Relaxed structures from a DFT study of CH3O adsorbed on Rh(111) precovered with 6.0 CO per nm²

They can include metastable forms and reference structures, such as a clean host or a free molecule. Learned potentials proposed many of the starting structures, and made any amorphous part.

A slab (C6O6Rh64), relaxed in rev-vdW-DF2 with the first 32 atoms held:
76
Lattice="10.7803 0 0 -5.3901 9.336 0 0 0 25" pbc="T T F"
Rh 0 1.556 6
Rh 2.695 1.556 6
Rh 5.39 1.556 6
Rh 8.085 1.556 6
Rh -1.347 3.89 6
Rh 1.347 3.89 6
Rh 4.043 3.89 6
Rh 6.738 3.89 6
Rh -2.695 6.224 6
Rh 0 6.224 6
Rh 2.695 6.224 6
Rh 5.39 6.224 6
Rh -4.043 8.558 6
Rh -1.348 8.558 6
Rh 1.348 8.558 6
Rh 4.043 8.558 6
Rh 1.347 0.778 8.2
Rh 4.043 0.778 8.2
Rh 6.738 0.778 8.2
Rh 9.433 0.778 8.2
Rh 0 3.112 8.2
Rh 2.695 3.112 8.2
Rh 5.39 3.112 8.2
Rh 8.085 3.112 8.2
Rh -1.347 5.446 8.2
Rh 1.347 5.446 8.2
Rh 4.043 5.446 8.2
Rh 6.738 5.446 8.2
Rh -2.695 7.78 8.2
Rh 0 7.78 8.2
Rh 2.695 7.78 8.2
Rh 5.39 7.78 8.2
Rh 4.042 2.327 10.35
Rh -0.004 0.008 10.359
Rh 2.687 0.005 10.365
Rh 5.384 0.002 10.369
Rh 8.082 0.004 10.369
Rh -1.346 2.334 10.372
Rh 1.343 2.334 10.37
Rh 6.736 2.326 10.351
Rh -2.697 4.673 10.366
Rh -0.005 4.674 10.371
Rh 2.685 4.673 10.368
Rh 5.384 4.674 10.359
Rh -1.342 7.002 10.367
Rh 1.341 7.002 10.367
Rh 4.039 6.997 10.356
Rh 6.739 6.997 10.355
Rh 5.376 1.623 12.514
Rh 5.38 6.262 12.514
Rh 2.712 1.543 12.588
Rh 8.048 1.545 12.585
Rh -0.008 1.575 12.577
Rh 4.048 3.873 12.59
Rh 6.715 3.877 12.585
Rh -2.731 6.215 12.587
Rh 2.71 6.21 12.587
Rh -0.013 6.272 12.572
Rh -4.069 8.55 12.582
Rh 4.053 8.544 12.584
Rh -1.353 3.893 12.664
Rh 1.332 3.891 12.656
Rh -1.354 8.56 12.677
Rh 1.335 8.556 12.667
C 2.66 0.01 14.013
C 8.108 0.01 14.003
C 2.719 4.676 14.005
C 8.048 4.678 14.007
C -0.011 3.092 14.072
C -0.002 7.763 14.084
O 2.541 0.065 15.187
O 8.22 0.067 15.178
O -0.01 2.97 15.243
O 2.808 4.73 15.182
O 7.95 4.735 15.183
O -0.003 7.638 15.255

A slab (C6O6Rh64), relaxed in rev-vdW-DF2 with the first 32 atoms held:
76
Lattice="10.7803 0 0 -5.3901 9.336 0 0 0 25" pbc="T T F"
Rh 0 1.556 6
Rh 2.695 1.556 6
Rh 5.39 1.556 6
Rh 8.085 1.556 6
Rh -1.347 3.89 6
Rh 1.347 3.89 6
Rh 4.043 3.89 6
Rh 6.738 3.89 6
Rh -2.695 6.224 6
Rh 0 6.224 6
Rh 2.695 6.224 6
Rh 5.39 6.224 6
Rh -4.043 8.558 6
Rh -1.348 8.558 6
Rh 1.348 8.558 6
Rh 4.043 8.558 6
Rh 1.347 0.778 8.2
Rh 4.043 0.778 8.2
Rh 6.738 0.778 8.2
Rh 9.433 0.778 8.2
Rh 0 3.112 8.2
Rh 2.695 3.112 8.2
Rh 5.39 3.112 8.2
Rh 8.085 3.112 8.2
Rh -1.347 5.446 8.2
Rh 1.347 5.446 8.2
Rh 4.043 5.446 8.2
Rh 6.738 5.446 8.2
Rh -2.695 7.78 8.2
Rh 0 7.78 8.2
Rh 2.695 7.78 8.2
Rh 5.39 7.78 8.2
Rh -0.003 0.009 10.36
Rh 2.7 0.012 10.396
Rh 5.381 0.004 10.375
Rh 8.072 0.01 10.367
Rh 1.339 2.338 10.368
Rh 4.04 2.33 10.374
Rh 6.734 2.338 10.398
Rh 9.417 2.344 10.397
Rh -0.01 4.666 10.367
Rh 2.693 4.676 10.368
Rh 5.387 4.66 10.367
Rh 8.08 4.66 10.396
Rh -4.04 7.003 10.36
Rh -1.352 7.005 10.37
Rh 1.345 7.004 10.371
Rh 4.029 6.998 10.369
Rh -0.002 1.54 12.523
Rh 5.377 1.56 12.521
Rh 1.345 3.905 12.51
Rh 4.025 3.897 12.513
Rh -2.721 6.245 12.516
Rh -0.003 6.226 12.511
Rh 5.384 6.251 12.516
Rh -4.071 8.556 12.521
Rh 1.342 8.56 12.516
Rh 4.054 8.551 12.511
Rh 8.084 1.528 12.702
Rh 2.676 1.576 12.708
Rh -1.331 3.907 12.701
Rh 6.699 3.916 12.714
Rh 2.69 6.232 12.709
Rh -1.347 8.545 12.707
C 8.058 1.204 14.512
C 2.552 1.828 14.525
C -1.055 4.087 14.511
C 6.399 4.069 14.521
C 2.664 6.225 14.545
C -1.211 8.334 14.528
O 8.045 1.022 15.653
O 2.482 1.972 15.669
O -0.896 4.187 15.65
O 6.23 4.151 15.661
O 2.65 6.218 15.699
O -1.132 8.208 15.673

A slab (C6O6Rh64), relaxed in rev-vdW-DF2 with the first 32 atoms held:
76
Lattice="10.7803 0 0 -5.3901 9.336 0 0 0 25" pbc="T T F"
Rh 0 1.556 6
Rh 2.695 1.556 6
Rh 5.39 1.556 6
Rh 8.085 1.556 6
Rh -1.347 3.89 6
Rh 1.347 3.89 6
Rh 4.043 3.89 6
Rh 6.738 3.89 6
Rh -2.695 6.224 6
Rh 0 6.224 6
Rh 2.695 6.224 6
Rh 5.39 6.224 6
Rh -4.043 8.558 6
Rh -1.348 8.558 6
Rh 1.348 8.558 6
Rh 4.043 8.558 6
Rh 1.347 0.778 8.2
Rh 4.043 0.778 8.2
Rh 6.738 0.778 8.2
Rh 9.433 0.778 8.2
Rh 0 3.112 8.2
Rh 2.695 3.112 8.2
Rh 5.39 3.112 8.2
Rh 8.085 3.112 8.2
Rh -1.347 5.446 8.2
Rh 1.347 5.446 8.2
Rh 4.043 5.446 8.2
Rh 6.738 5.446 8.2
Rh -2.695 7.78 8.2
Rh 0 7.78 8.2
Rh 2.695 7.78 8.2
Rh 5.39 7.78 8.2
Rh 0.005 0.001 10.367
Rh 2.687 0.005 10.368
Rh 5.395 0.001 10.367
Rh 8.077 0.005 10.368
Rh 1.34 2.336 10.372
Rh 4.039 2.333 10.376
Rh 6.73 2.336 10.372
Rh 9.429 2.333 10.376
Rh -2.687 4.66 10.359
Rh -0.012 4.662 10.36
Rh 2.702 4.661 10.358
Rh 5.378 4.662 10.36
Rh -4.047 7.021 10.352
Rh -1.356 7.011 10.367
Rh 1.343 7.021 10.352
Rh 4.035 7.011 10.367
Rh -1.362 3.923 12.508
Rh 4.028 3.923 12.508
Rh -4.053 8.54 12.505
Rh 1.337 8.54 12.505
Rh 1.334 3.915 12.583
Rh 6.725 3.914 12.584
Rh -2.727 6.221 12.588
Rh 0.019 6.218 12.595
Rh 2.663 6.221 12.587
Rh 5.408 6.218 12.595
Rh -0.016 1.554 12.668
Rh 2.686 1.56 12.684
Rh 5.374 1.554 12.669
Rh 8.076 1.56 12.684
Rh -1.352 8.575 12.665
Rh 4.037 8.575 12.665
C -1.351 6.974 13.995
C 4.039 6.974 13.994
C 4.015 0.788 14.133
C 9.403 0.788 14.132
C 1.336 2.363 14.052
C 6.726 2.363 14.053
O 1.322 2.522 15.22
O 6.712 2.521 15.222
O -1.359 6.854 15.17
O 4.029 6.854 15.17
O 4.026 0.774 15.308
O 9.416 0.774 15.306

A slab (C6O6Rh64), relaxed in rev-vdW-DF2 with the first 32 atoms held:
76
Lattice="10.7803 0 0 -5.3901 9.336 0 0 0 25" pbc="T T F"
Rh 0 1.556 6
Rh 2.695 1.556 6
Rh 5.39 1.556 6
Rh 8.085 1.556 6
Rh -1.347 3.89 6
Rh 1.347 3.89 6
Rh 4.043 3.89 6
Rh 6.738 3.89 6
Rh -2.695 6.224 6
Rh 0 6.224 6
Rh 2.695 6.224 6
Rh 5.39 6.224 6
Rh -4.043 8.558 6
Rh -1.348 8.558 6
Rh 1.348 8.558 6
Rh 4.043 8.558 6
Rh 1.347 0.778 8.2
Rh 4.043 0.778 8.2
Rh 6.738 0.778 8.2
Rh 9.433 0.778 8.2
Rh 0 3.112 8.2
Rh 2.695 3.112 8.2
Rh 5.39 3.112 8.2
Rh 8.085 3.112 8.2
Rh -1.347 5.446 8.2
Rh 1.347 5.446 8.2
Rh 4.043 5.446 8.2
Rh 6.738 5.446 8.2
Rh -2.695 7.78 8.2
Rh 0 7.78 8.2
Rh 2.695 7.78 8.2
Rh 5.39 7.78 8.2
Rh 2.691 0.008 10.376
Rh 5.384 0.005 10.375
Rh 8.084 0.001 10.39
Rh 10.768 0.006 10.379
Rh 1.337 2.338 10.379
Rh 4.044 2.345 10.37
Rh 6.736 2.329 10.37
Rh 9.413 2.327 10.378
Rh -2.698 4.671 10.368
Rh -0.009 4.673 10.37
Rh 2.688 4.661 10.402
Rh 5.379 4.673 10.366
Rh -1.345 7.007 10.371
Rh 1.349 7.002 10.359
Rh 4.035 7.002 10.367
Rh 6.726 6.999 10.35
Rh 0.001 1.558 12.526
Rh 2.68 1.555 12.52
Rh 5.373 1.559 12.523
Rh 2.672 6.241 12.524
Rh 5.373 6.237 12.507
Rh 0.018 6.251 12.517
Rh -4.042 8.562 12.521
Rh 1.331 8.552 12.518
Rh -1.35 3.89 12.593
Rh 6.721 3.903 12.584
Rh -2.714 6.263 12.586
Rh 8.068 1.544 12.7
Rh 1.32 3.897 12.7
Rh 4.048 3.894 12.697
Rh 4.054 8.539 12.708
Rh -1.355 8.565 12.701
C -2.697 4.725 13.943
C 7.82 1.523 14.524
C 1.029 3.898 14.518
C 4.313 3.888 14.52
C 4.228 8.26 14.518
C -1.382 8.568 14.539
O -2.702 4.723 15.132
O 7.667 1.501 15.666
O 0.873 3.902 15.662
O 4.46 3.888 15.665
O 4.332 8.091 15.656
O -1.396 8.57 15.692

A slab (C7H3O7Rh64), relaxed in rev-vdW-DF2 with the first 32 atoms held:
81
Lattice="10.7803 0 0 -5.3901 9.336 0 0 0 22.5" pbc="T T F"
Rh 0 1.556 6
Rh 2.695 1.556 6
Rh 5.39 1.556 6
Rh 8.085 1.556 6
Rh -1.347 3.89 6
Rh 1.347 3.89 6
Rh 4.043 3.89 6
Rh 6.738 3.89 6
Rh -2.695 6.224 6
Rh 0 6.224 6
Rh 2.695 6.224 6
Rh 5.39 6.224 6
Rh -4.043 8.558 6
Rh -1.348 8.558 6
Rh 1.348 8.558 6
Rh 4.043 8.558 6
Rh 1.347 0.778 8.2
Rh 4.043 0.778 8.2
Rh 6.738 0.778 8.2
Rh 9.433 0.778 8.2
Rh 0 3.112 8.2
Rh 2.695 3.112 8.2
Rh 5.39 3.112 8.2
Rh 8.085 3.112 8.2
Rh -1.347 5.446 8.2
Rh 1.347 5.446 8.2
Rh 4.043 5.446 8.2
Rh 6.738 5.446 8.2
Rh -2.695 7.78 8.2
Rh 0 7.78 8.2
Rh 2.695 7.78 8.2
Rh 5.39 7.78 8.2
Rh 0 4.66 10.349
Rh 8.085 4.662 10.345
Rh -2.701 9.333 10.349
Rh 0.004 9.333 10.346
Rh 8.092 0.003 10.363
Rh 10.77 0.003 10.361
Rh 1.366 2.328 10.402
Rh 4.039 2.343 10.363
Rh 6.712 2.331 10.401
Rh 9.428 2.336 10.368
Rh 2.697 4.671 10.368
Rh 5.385 4.669 10.368
Rh -1.352 7.031 10.399
Rh 1.346 7.009 10.363
Rh 4.039 7.007 10.374
Rh 6.727 7.008 10.366
Rh -1.36 3.961 12.511
Rh -1.354 8.563 12.531
Rh 2.672 1.558 12.629
Rh 5.4 1.563 12.625
Rh 1.308 3.881 12.589
Rh 4.034 3.938 12.571
Rh 6.761 3.88 12.589
Rh -2.691 6.205 12.588
Rh -0.015 6.206 12.588
Rh -4.057 8.531 12.575
Rh 1.349 8.534 12.577
Rh 4.032 8.611 12.571
Rh -0.02 1.56 12.674
Rh 8.089 1.563 12.686
Rh 2.691 6.224 12.676
Rh 5.379 6.222 12.669
O 4.032 0.697 14.025
C 1.31 2.387 14.032
C 6.759 2.389 14.038
C -4.02 7.03 14.002
C 1.312 7.031 14.007
C 9.427 0.765 14.092
C 4.036 5.421 14.081
O 1.396 2.453 15.212
O 6.665 2.456 15.217
O -3.91 7.102 15.181
O 1.198 7.106 15.184
O 9.429 0.625 15.263
O 4.036 5.293 15.254
C 4.026 0.597 15.466
H 4.919 0.036 15.776
H 3.111 0.07 15.771
H 4.045 1.613 15.884

A slab (C7H3O7Rh64), relaxed in rev-vdW-DF2 with the first 32 atoms held:
81
Lattice="10.7803 0 0 -5.3901 9.336 0 0 0 22.5" pbc="T T F"
Rh 0 1.556 6
Rh 2.695 1.556 6
Rh 5.39 1.556 6
Rh 8.085 1.556 6
Rh -1.347 3.89 6
Rh 1.347 3.89 6
Rh 4.043 3.89 6
Rh 6.738 3.89 6
Rh -2.695 6.224 6
Rh 0 6.224 6
Rh 2.695 6.224 6
Rh 5.39 6.224 6
Rh -4.043 8.558 6
Rh -1.348 8.558 6
Rh 1.348 8.558 6
Rh 4.043 8.558 6
Rh 1.347 0.778 8.2
Rh 4.043 0.778 8.2
Rh 6.738 0.778 8.2
Rh 9.433 0.778 8.2
Rh 0 3.112 8.2
Rh 2.695 3.112 8.2
Rh 5.39 3.112 8.2
Rh 8.085 3.112 8.2
Rh -1.347 5.446 8.2
Rh 1.347 5.446 8.2
Rh 4.043 5.446 8.2
Rh 6.738 5.446 8.2
Rh -2.695 7.78 8.2
Rh 0 7.78 8.2
Rh 2.695 7.78 8.2
Rh 5.39 7.78 8.2
Rh 1.343 2.335 10.347
Rh 9.42 2.337 10.343
Rh -0.009 4.678 10.347
Rh 1.341 7.01 10.347
Rh -0.007 0.015 10.407
Rh 2.693 0.001 10.369
Rh 5.398 0 10.381
Rh 4.044 2.335 10.365
Rh 6.732 2.336 10.368
Rh -2.676 4.657 10.413
Rh 2.683 4.659 10.403
Rh 5.387 4.672 10.366
Rh -1.352 7.008 10.366
Rh 4.038 7.004 10.365
Rh 6.734 7.002 10.366
Rh 2.688 9.332 10.368
Rh 0.008 1.542 12.549
Rh -1.32 3.875 12.534
Rh 1.379 8.531 12.517
Rh -4.078 8.591 12.524
Rh 2.71 1.525 12.581
Rh 8.057 1.557 12.578
Rh 1.346 3.904 12.626
Rh 4.016 3.913 12.597
Rh 5.416 6.236 12.587
Rh -0.018 6.264 12.576
Rh 2.675 6.253 12.588
Rh 5.379 1.56 12.68
Rh 6.727 3.901 12.657
Rh -2.706 6.234 12.668
Rh -1.352 8.569 12.682
Rh 4.042 8.565 12.693
C 6.778 2.306 14.046
O -0.062 3.09 14.019
C 2.743 4.709 13.987
C 4 0.817 14.083
C 6.699 5.467 14.075
C -1.304 6.983 14.051
C 3.989 8.528 14.535
O 6.906 2.261 15.222
O 2.728 4.738 15.174
O -1.199 6.897 15.228
O 3.879 0.883 15.256
O 6.602 5.518 15.25
C -0.142 3.139 15.46
O 3.97 8.527 15.687
H -1.063 2.627 15.774
H -0.165 4.193 15.772
H 0.745 2.64 15.872

A slab (C7H3O7Rh64), relaxed in rev-vdW-DF2 with the first 32 atoms held:
81
Lattice="10.7803 0 0 -5.3901 9.336 0 0 0 22.5" pbc="T T F"
Rh 0 1.556 6
Rh 2.695 1.556 6
Rh 5.39 1.556 6
Rh 8.085 1.556 6
Rh -1.347 3.89 6
Rh 1.347 3.89 6
Rh 4.043 3.89 6
Rh 6.738 3.89 6
Rh -2.695 6.224 6
Rh 0 6.224 6
Rh 2.695 6.224 6
Rh 5.39 6.224 6
Rh -4.043 8.558 6
Rh -1.348 8.558 6
Rh 1.348 8.558 6
Rh 4.043 8.558 6
Rh 1.347 0.778 8.2
Rh 4.043 0.778 8.2
Rh 6.738 0.778 8.2
Rh 9.433 0.778 8.2
Rh 0 3.112 8.2
Rh 2.695 3.112 8.2
Rh 5.39 3.112 8.2
Rh 8.085 3.112 8.2
Rh -1.347 5.446 8.2
Rh 1.347 5.446 8.2
Rh 4.043 5.446 8.2
Rh 6.738 5.446 8.2
Rh -2.695 7.78 8.2
Rh 0 7.78 8.2
Rh 2.695 7.78 8.2
Rh 5.39 7.78 8.2
Rh 1.348 2.329 10.345
Rh 4.045 2.326 10.349
Rh 6.732 2.327 10.348
Rh 9.43 2.328 10.346
Rh -0.003 0.023 10.415
Rh 2.69 0.002 10.365
Rh 5.388 -0.001 10.379
Rh 8.079 0.001 10.365
Rh -2.68 4.667 10.404
Rh -0.006 4.681 10.359
Rh 2.671 4.668 10.405
Rh 5.386 4.681 10.355
Rh -4.045 7.004 10.364
Rh -1.347 7.01 10.363
Rh 1.344 7.006 10.363
Rh 4.044 7.006 10.362
Rh -0.009 1.596 12.529
Rh 5.379 1.627 12.518
Rh 2.719 1.538 12.571
Rh 8.044 1.54 12.569
Rh -1.371 3.896 12.63
Rh 1.357 3.894 12.626
Rh 4.063 3.879 12.591
Rh 6.704 3.879 12.59
Rh -2.705 6.212 12.595
Rh 2.693 6.21 12.593
Rh -0.009 6.28 12.566
Rh 5.384 6.256 12.577
Rh -4.05 8.561 12.661
Rh -1.353 8.562 12.69
Rh 1.337 8.563 12.68
Rh 4.035 8.561 12.666
O -0.011 3.052 14.032
C 2.753 4.697 13.984
C 8.008 4.7 13.987
C 2.691 0.054 14.054
C 8.078 0.052 14.051
C 5.373 7.746 14.074
C -0.007 7.751 14.088
O 2.66 0.204 15.227
O 8.1 0.203 15.224
O 2.759 4.693 15.171
O 8 4.695 15.174
O 5.378 7.638 15.248
O -0.005 7.611 15.26
C -0.014 2.949 15.473
H -0.911 2.391 15.774
H 0.898 2.417 15.781
H -0.027 3.965 15.892

A slab (C7H3O7Rh64), relaxed in rev-vdW-DF2 with the first 32 atoms held:
81
Lattice="10.7803 0 0 -5.3901 9.336 0 0 0 22.5" pbc="T T F"
Rh 0 1.556 6
Rh 2.695 1.556 6
Rh 5.39 1.556 6
Rh 8.085 1.556 6
Rh -1.347 3.89 6
Rh 1.347 3.89 6
Rh 4.043 3.89 6
Rh 6.738 3.89 6
Rh -2.695 6.224 6
Rh 0 6.224 6
Rh 2.695 6.224 6
Rh 5.39 6.224 6
Rh -4.043 8.558 6
Rh -1.348 8.558 6
Rh 1.348 8.558 6
Rh 4.043 8.558 6
Rh 1.347 0.778 8.2
Rh 4.043 0.778 8.2
Rh 6.738 0.778 8.2
Rh 9.433 0.778 8.2
Rh 0 3.112 8.2
Rh 2.695 3.112 8.2
Rh 5.39 3.112 8.2
Rh 8.085 3.112 8.2
Rh -1.347 5.446 8.2
Rh 1.347 5.446 8.2
Rh 4.043 5.446 8.2
Rh 6.738 5.446 8.2
Rh -2.695 7.78 8.2
Rh 0 7.78 8.2
Rh 2.695 7.78 8.2
Rh 5.39 7.78 8.2
Rh 9.424 2.332 10.349
Rh 5.385 4.679 10.349
Rh 6.737 7.002 10.349
Rh 0.006 0.024 10.393
Rh 2.691 0.01 10.359
Rh 5.388 0.011 10.399
Rh 1.354 2.336 10.351
Rh 4.043 2.331 10.369
Rh 6.734 2.33 10.361
Rh -2.679 4.663 10.403
Rh 0.001 4.679 10.355
Rh 2.68 4.66 10.41
Rh -1.341 7.009 10.363
Rh 1.345 7.003 10.38
Rh 4.038 7.001 10.36
Rh 2.688 9.335 10.355
Rh -0.049 1.546 12.535
Rh 8.052 1.524 12.511
Rh 5.408 6.253 12.51
Rh 2.692 1.549 12.57
Rh -1.37 3.898 12.629
Rh 1.352 3.911 12.625
Rh 4.046 3.9 12.595
Rh 6.706 3.9 12.59
Rh -2.735 6.224 12.598
Rh -0.034 6.27 12.579
Rh -4.069 8.548 12.585
Rh 1.322 8.578 12.627
Rh 4.027 8.572 12.598
Rh 5.401 1.612 12.698
Rh 2.718 6.241 12.713
Rh -1.371 8.558 12.667
C 2.627 0.031 13.995
O -0.022 3.031 14.021
C 2.732 4.639 14.036
C 8.021 4.704 13.983
C -0.033 7.744 14.044
C 3.297 7.55 14.163
C 5.498 1.851 14.527
O 2.53 0.116 15.175
O 2.751 4.508 15.215
O 8.005 4.698 15.172
O 0.033 7.686 15.224
O 3.319 7.633 15.332
C -0.033 2.959 15.462
O 5.559 1.981 15.669
H 0.844 2.381 15.784
H -0.963 2.465 15.777
H 0.012 3.981 15.863

A slab (C7H3O7Rh64), relaxed in rev-vdW-DF2 with the first 32 atoms held:
81
Lattice="10.7803 0 0 -5.3901 9.336 0 0 0 22.5" pbc="T T F"
Rh 0 1.556 6
Rh 2.695 1.556 6
Rh 5.39 1.556 6
Rh 8.085 1.556 6
Rh -1.347 3.89 6
Rh 1.347 3.89 6
Rh 4.043 3.89 6
Rh 6.738 3.89 6
Rh -2.695 6.224 6
Rh 0 6.224 6
Rh 2.695 6.224 6
Rh 5.39 6.224 6
Rh -4.043 8.558 6
Rh -1.348 8.558 6
Rh 1.348 8.558 6
Rh 4.043 8.558 6
Rh 1.347 0.778 8.2
Rh 4.043 0.778 8.2
Rh 6.738 0.778 8.2
Rh 9.433 0.778 8.2
Rh 0 3.112 8.2
Rh 2.695 3.112 8.2
Rh 5.39 3.112 8.2
Rh 8.085 3.112 8.2
Rh -1.347 5.446 8.2
Rh 1.347 5.446 8.2
Rh 4.043 5.446 8.2
Rh 6.738 5.446 8.2
Rh -2.695 7.78 8.2
Rh 0 7.78 8.2
Rh 2.695 7.78 8.2
Rh 5.39 7.78 8.2
Rh 6.736 2.318 10.344
Rh 9.433 2.317 10.346
Rh 2.691 0.009 10.36
Rh 1.35 2.336 10.367
Rh 4.037 2.335 10.367
Rh -2.702 4.678 10.356
Rh -0.003 4.673 10.363
Rh 2.69 4.675 10.372
Rh 5.38 4.671 10.365
Rh -1.345 7.006 10.366
Rh 1.353 7 10.362
Rh 4.035 6.999 10.362
Rh 6.732 7.006 10.368
Rh -5.376 9.33 10.402
Rh -0.022 9.329 10.399
Rh 2.69 9.331 10.372
Rh 8.074 1.623 12.51
Rh -2.701 6.205 12.49
Rh -0.04 1.546 12.588
Rh 5.412 1.541 12.587
Rh 2.686 1.607 12.559
Rh -1.367 3.87 12.584
Rh 6.74 3.866 12.589
Rh -0.021 6.207 12.586
Rh 5.395 6.201 12.583
Rh 2.683 6.273 12.573
Rh 1.34 3.894 12.67
Rh 4.032 3.892 12.664
Rh 4.034 8.55 12.67
Rh -4.023 8.554 12.661
Rh -1.383 8.562 12.655
Rh 1.34 8.554 12.682
C 10.655 0.086 14.047
C -0.047 4.682 14.006
C 5.424 4.682 14.004
C 5.52 0.099 14.06
C 2.684 3.132 14.077
C 2.694 7.729 14.09
O -2.701 8.566 14.262
H -2.708 6.529 14.849
O -0.042 0.154 15.223
O 5.424 0.165 15.235
O 2.685 2.98 15.246
O -0.154 4.749 15.184
O 5.523 4.748 15.183
C -2.699 7.56 15.275
O 2.694 7.605 15.262
H -3.598 7.697 15.896
H -1.789 7.686 15.883
